Relaxed structures: R-3c LaAlO3(0001) on R-3m LiCoO2(0001)

2 cells of LaAlO3(0001) on 8 of LiCoO2(0001), with [2-1-10] along [1-210]; the film is strained by +4.8% and +4.8% in the plane and −1.8% along its normal. The learned potential PET-MAD placed the film on the substrate, for up to three pairs of terminations. DFT then relaxed up to 6 Å on each side of the interface, with the rest of the substrate held and the rest of the film rigid, and the same atoms of each slab alone.

The interface (18 Al, 32 Co, 18 La, 32 Li and 118 O atoms), relaxed in r2SCAN+rVV10:
218
Lattice="-5.6061 0 0 0 -9.7101 0 0 0 53.76" pbc="T T F"
Li -4.248 -8.926 7.428
Li -0.043 -6.499 7.428
Li -1.445 -4.071 7.428
Li -2.846 -1.644 7.428
O -4.223 -7.295 8.31
O -0.018 -4.867 8.31
O -1.419 -2.439 8.31
O -2.821 -0.012 8.31
O -5.594 -9.704 8.371
O -1.389 -7.276 8.371
O -2.791 -4.849 8.371
O -4.192 -2.421 8.371
Co -2.795 -8.088 9.327
Co -4.196 -5.661 9.327
Co -5.598 -3.233 9.327
Co -1.393 -0.806 9.327
Co -0.008 -8.097 9.375
Co -1.409 -5.669 9.375
Co -2.811 -3.242 9.375
Co -4.212 -0.814 9.375
O -4.19 -8.893 10.374
O -1.417 -8.91 10.359
O -5.591 -6.466 10.374
O -2.818 -6.482 10.359
O -4.22 -4.055 10.359
O -1.387 -4.038 10.374
O -2.788 -1.611 10.374
O -0.015 -1.627 10.359
Li -5.602 -9.709 11.672
Li -4.202 -7.285 11.665
Li -1.397 -7.281 11.672
Li -5.604 -4.857 11.665
Li -2.799 -4.854 11.672
Li -4.2 -2.426 11.672
Li -1.399 -2.43 11.665
Li -2.801 -0.002 11.665
O -2.803 -8.092 12.977
O 0 -8.092 12.977
O -4.205 -5.664 12.977
O -1.401 -5.664 12.977
O -2.803 -3.237 12.977
O 0 -3.237 12.977
O -4.205 -0.809 12.977
O -1.401 -0.809 12.977
Co -4.205 -8.901 13.998
Co -1.401 -8.901 13.998
Co -2.803 -6.473 13.998
Co 0 -6.473 13.998
Co -4.205 -4.046 13.998
Co -1.401 -4.046 13.998
Co -2.803 -1.618 13.998
Co 0 -1.618 13.998
O -4.205 -7.283 15.019
O -1.401 -7.283 15.019
O -2.803 -4.855 15.019
O 0 -4.855 15.019
O -4.205 -2.428 15.019
O -1.401 -2.428 15.019
O -2.803 0 15.019
O 0 0 15.019
Li -2.803 -8.092 16.308
Li 0 -8.092 16.308
Li -4.205 -5.664 16.308
Li -1.401 -5.664 16.308
Li -2.803 -3.237 16.308
Li 0 -3.237 16.308
Li -4.205 -0.809 16.308
Li -1.401 -0.809 16.308
O -4.205 -8.901 17.597
O -1.401 -8.901 17.597
O -2.803 -6.473 17.597
O 0 -6.473 17.597
O -4.205 -4.046 17.597
O -1.401 -4.046 17.597
O -2.803 -1.618 17.597
O 0 -1.618 17.597
Co -4.205 -7.283 18.618
Co -1.401 -7.283 18.618
Co -2.803 -4.855 18.618
Co 0 -4.855 18.618
Co -4.205 -2.428 18.618
Co -1.401 -2.428 18.618
Co -2.803 0 18.618
Co 0 0 18.618
O -2.803 -8.092 19.639
O 0 -8.092 19.639
O -4.205 -5.664 19.639
O -1.401 -5.664 19.639
O -2.803 -3.237 19.639
O 0 -3.237 19.639
O -4.205 -0.809 19.639
O -1.401 -0.809 19.639
Li -5.602 -6.49 20.941
Li -2.81 -6.486 20.937
Li -4.207 -4.048 20.903
Li -1.402 -4.044 20.901
Li -5.604 -1.595 20.926
Li -2.807 -1.592 20.93
Li -4.202 -8.904 20.966
Li -1.403 -8.906 20.96
O -5.596 -4.896 22.199
O -2.817 -4.878 22.209
O -4.205 -2.383 22.185
O -1.405 -2.389 22.177
O -5.603 -9.701 22.276
O -2.802 -9.696 22.274
O -4.206 -7.284 22.275
O -1.393 -7.3 22.262
Co -1.401 -5.654 23.231
Co -5.604 -3.219 23.156
Co -2.81 -3.211 23.165
Co -2.793 -8.097 23.285
Co -0.003 -8.109 23.294
Co -4.206 -5.644 23.269
Co -4.213 -0.824 23.294
Co -1.391 -0.821 23.293
O -1.404 -4.008 24.105
O -4.215 -4.005 24.227
O -0.009 -1.687 24.231
O -4.185 -8.903 24.312
O -1.406 -8.88 24.328
O -2.783 -6.453 24.329
O -0.02 -6.463 24.309
O -2.796 -1.661 24.266
Li -4.199 -7.274 25.262
Li -2.72 -3.622 25.422
Li -0.197 -3.405 25.446
Li -2.782 -0.082 25.41
La -1.34 -6.858 26.321
O -1.481 -4.336 26.653
O -4.59 -6.991 27.041
O -2.573 -8.943 27.107
Al -4.064 -8.428 28.044
Al -1.565 -3.798 28.262
O -0.278 -8.03 29.038
O -3.102 -3.208 28.95
O -0.357 -2.686 28.954
O -4.171 -0.379 28.976
La -1.55 -0.349 28.994
La -4.376 -5.454 29.105
O -1.269 -5.361 29.1
O -3.121 -7.49 29.265
Al -4.378 -2.089 29.916
Al -1.522 -6.961 30.099
O -5.569 -6.376 31.149
O -4.609 -3.729 31.12
O -2.838 -1.47 31.087
O -0.035 -1.122 31.15
La -4.382 -8.642 31.175
O -1.752 -8.578 31.185
O -2.758 -5.882 31.232
La -1.546 -3.668 31.25
Al -4.335 -5.343 32.234
Al -1.554 -0.471 32.209
O -3.07 -9.566 33.305
O -0.274 -9.189 33.302
O -4.138 -6.957 33.304
La -1.562 -6.956 33.302
O -0.267 -4.71 33.305
O -3.077 -4.334 33.302
La -4.365 -2.101 33.302
O -1.335 -2.102 33.304
Al -4.364 -8.571 34.372
Al -1.561 -3.716 34.372
O -2.851 -7.952 35.444
O -0.052 -7.573 35.439
La -4.362 -5.332 35.442
O -1.783 -5.331 35.439
O -0.048 -3.097 35.444
O -2.855 -2.718 35.439
O -4.586 -0.476 35.439
La -1.559 -0.477 35.442
Al -1.561 -6.952 36.51
Al -4.364 -2.097 36.51
La -4.365 -8.574 37.579
O -1.335 -8.575 37.58
O -3.07 -6.329 37.582
O -0.274 -5.952 37.579
O -4.138 -3.72 37.58
La -1.562 -3.719 37.579
O -0.267 -1.474 37.582
O -3.077 -1.097 37.579
Al -4.364 -5.334 38.649
Al -1.561 -0.479 38.649
O -0.048 -9.57 39.721
O -2.855 -9.192 39.715
La -1.559 -6.951 39.718
O -4.586 -6.949 39.716
O -2.851 -4.715 39.721
O -0.052 -4.337 39.715
La -4.362 -2.096 39.718
O -1.783 -2.094 39.716
Al -4.356 -8.585 40.798
Al -1.577 -3.702 40.764
La -4.386 -5.389 41.801
O -3.128 -3.158 41.803
O -0.338 -2.678 41.816
O -4.121 -0.485 41.795
O -0.277 -7.925 41.887
O -3.078 -7.579 41.943
O -1.327 -5.306 41.927
La -1.538 -0.427 41.872
Al -4.381 -2.097 42.848
Al -1.586 -6.95 43.136
O -2.823 -1.601 43.837
O -4.694 -3.71 43.864
La -1.582 -3.639 43.868
O -5.541 -1.106 43.91
La -4.486 -8.64 43.995
O -1.71 -8.693 44.075
O -0.007 -6.321 44.128
O -2.885 -5.849 44.064
Al -4.378 -5.224 44.859
Al -2.047 -0.505 45.078
O -3.591 -9.706 45.835
La -4.675 -2.127 46.069
O -1.301 -1.764 46.072
O -4.355 -4.377 46.342

The strained slab of R-3c LaAlO3(0001) alone (18 Al, 18 La and 54 O atoms), relaxed in r2SCAN+rVV10:
90
Lattice="-5.6061 0 0 0 -9.7101 0 0 0 33.6" pbc="T T F"
O -1.723 -4.652 6.973
La -1.294 -6.87 7.196
O -4.6 -7.07 7.339
O -2.423 -8.956 7.474
Al -3.953 -8.451 8.287
Al -1.565 -3.815 8.454
O -0.32 -2.719 9.168
O -3.039 -3.18 9.272
La -1.498 -0.401 9.281
O -4.19 -0.339 9.25
O -0.361 -7.986 9.367
La -4.322 -5.383 9.396
O -1.206 -5.341 9.415
O -3.101 -7.427 9.523
Al -4.356 -2.078 10.19
Al -1.517 -6.948 10.451
O -4.606 -3.714 11.392
O -2.851 -1.447 11.378
O -0.049 -1.114 11.413
La -4.378 -8.616 11.455
O -1.786 -8.547 11.51
O -5.565 -6.37 11.472
O -2.759 -5.856 11.513
La -1.532 -3.646 11.509
Al -4.336 -5.33 12.534
Al -1.564 -0.452 12.506
O -3.065 -9.551 13.596
O -0.269 -9.174 13.593
O -4.134 -6.942 13.594
La -1.558 -6.941 13.593
O -0.262 -4.696 13.596
O -3.072 -4.319 13.593
La -4.361 -2.086 13.593
O -1.331 -2.087 13.594
Al -4.359 -8.556 14.663
Al -1.556 -3.701 14.663
O -2.846 -7.937 15.735
O -0.047 -7.559 15.73
La -4.357 -5.318 15.732
O -1.778 -5.316 15.73
O -0.043 -3.082 15.735
O -2.85 -2.704 15.73
O -4.582 -0.461 15.73
La -1.554 -0.463 15.732
Al -1.557 -6.937 16.801
Al -4.36 -2.082 16.801
La -4.361 -8.559 17.869
O -1.331 -8.56 17.871
O -3.065 -6.314 17.872
O -0.269 -5.938 17.869
O -4.134 -3.705 17.871
La -1.558 -3.704 17.869
O -0.262 -1.459 17.872
O -3.072 -1.083 17.869
Al -4.359 -5.32 18.94
Al -1.556 -0.465 18.94
O -0.043 -9.556 20.011
O -2.85 -9.177 20.006
O -4.582 -6.934 20.007
La -1.554 -6.936 20.009
O -2.846 -4.7 20.011
O -0.047 -4.322 20.006
La -4.357 -2.081 20.009
O -1.778 -2.079 20.007
Al -4.351 -8.571 21.089
Al -1.573 -3.688 21.055
La -4.381 -5.374 22.092
O -3.123 -3.143 22.094
O -0.333 -2.663 22.107
O -4.116 -0.47 22.086
O -0.273 -7.91 22.178
O -3.073 -7.565 22.233
O -1.322 -5.292 22.218
La -1.533 -0.412 22.163
Al -4.377 -2.083 23.139
Al -1.581 -6.936 23.427
O -2.818 -1.587 24.128
O -4.689 -3.696 24.154
La -1.577 -3.624 24.159
O -5.536 -1.091 24.201
La -4.481 -8.625 24.286
O -1.705 -8.678 24.366
O -0.003 -6.306 24.419
O -2.88 -5.834 24.355
Al -4.373 -5.21 25.15
Al -2.043 -0.491 25.369
O -3.587 -9.692 26.125
La -4.67 -2.112 26.36
O -1.296 -1.749 26.363
O -4.351 -4.362 26.633
